Relaxed surfaces of SrPd2In (P63/mmc)

Miller indices refer to the conventional cell with roughly a = 4.7 Å, c = 10.2 Å. A slab's termination, or an adsorbate's site, needn't be the most stable one. Unless it was free, the lattice is the bulk crystal's, which may come from another functional.

A (0001) slab with Sr beyond the crystal's formula (In2Pd4Sr3), relaxed in r2SCAN:
9
Lattice="4.6187 0 0 -2.3093 3.9999 0 0 0 25.6676" pbc="T T F"
Sr 0 2.667 7.914
Pd 2.309 1.333 9.654
In 0 0 10.299
Pd 0 2.667 10.884
Sr 2.309 1.333 12.834
Pd 0 2.667 14.784
In 0 0 15.368
Pd 2.309 1.333 16.013
Sr 0 2.667 17.754

A (0001) slab with InSr3 beyond the crystal's formula (In6Pd10Sr8), relaxed in r2SCAN:
24
Lattice="4.6187 0 0 0 7.9998 0 0 0 30.8013" pbc="T T F"
Sr 2.309 1.306 7.935
Sr 0 5.342 8.114
Pd 0 2.63 9.621
Pd 2.309 6.665 9.772
In 2.309 3.999 10.234
In 0 7.974 10.362
Pd 2.309 1.346 10.881
Sr 0 2.656 12.851
Sr 2.309 6.674 12.909
Pd 2.309 1.331 14.825
Pd 0 5.337 14.869
In 0 0 15.401
In 2.309 4 15.401
Pd 0 2.662 15.932
Pd 2.309 6.669 15.976
Sr 2.309 1.325 17.893
Sr 0 5.344 17.951
Pd 2.309 6.653 19.921
In 0 0.026 20.439
In 2.309 4.001 20.568
Pd 2.309 1.335 21.029
Pd 0 5.37 21.181
Sr 0 2.657 22.687
Sr 2.309 6.694 22.866

A (0001) slab with Pd2Sr3 beyond the crystal's formula (InPd4Sr4), relaxed in r2SCAN:
9
Lattice="4.6187 0 0 -2.3093 3.9999 0 0 0 25.6676" pbc="T T F"
Sr 0 0 7.314
Pd 2.309 1.333 8.819
Sr 0 2.667 10.383
Pd 2.309 1.333 12.182
In 0 0 12.834
Pd 0 2.667 13.486
Sr 2.309 1.333 15.284
Pd 0 2.667 16.849
Sr 0 0 18.354
